Crystal record: SrPtAg4 (P-6m2)

This crystal was built from SrPtCu4 (P-6m2; itself a constructed crystal) by replacing Cu by Ag.

Structure relaxed by PBEsol in the program VASP. Also run on that structure: the hybrid HSE06 (VASP). Relaxed separately: the machine-learned potential SevenNet-l3i5 and r2SCAN (GPAW).

Computing times, on virtual CPUs of a shared Intel Xeon server
Method | k-points | One run
PBEsol (VASP) | 9×9×10 | not given
r2SCAN (GPAW) | 9×9×10 | 1.9 min on 8 CPUs
TM (VASP) | 9×9×10 | not given
HSE06 (VASP) | 8×8×8 | not given
SevenNet-l3i5 | n/a | under 1 s on 1 CPU
One run is the wall time to compute the 6-atom cell from scratch, at fixed geometry with those k-points, plus any analysis of its bands, orbitals and charges, which differs between methods. HSE06 (VASP) takes its exact exchange from every second k-point along each axis.

HSE06 tends to make a metal's bands too wide and its moments too large, so a GGA is often nearer to measurement. The density of states is a broadened average over interpolated bands, and can be 20% or more from the value at the Fermi level itself.

Formation energy (eV/atom): PBEsol gives −0.256, SevenNet-l3i5 gives −0.253, r2SCAN gives −0.297
Volume per atom (Å³): PBEsol gives 20.09, SevenNet-l3i5 gives 21.54, r2SCAN gives 20.85
Bulk modulus (GPa): SevenNet-l3i5 gives 74
Density of states at E_F (states/eV per atom): PBEsol gives 0.30, HSE06 gives 0.23, r2SCAN gives 0.29

It has no band gap in PBEsol. It has none in HSE06 either.

At 0 K, SevenNet-l3i5 finds no imaginary vibration in a supercell of 48 atoms.

The crystal is hexagonal (P-6m2). Its primitive cell in extended XYZ format, in Å:
6
Lattice="5.5393 0 0 -2.7697 4.7972 0 0 0 4.5357" pbc="T T T"
Ag 2.77 1.599 0
Ag 1.38 2.401 2.268
Ag -1.38 2.401 2.268
Ag 0 4.792 2.268
Sr 0 0 0
Pt 0 3.198 0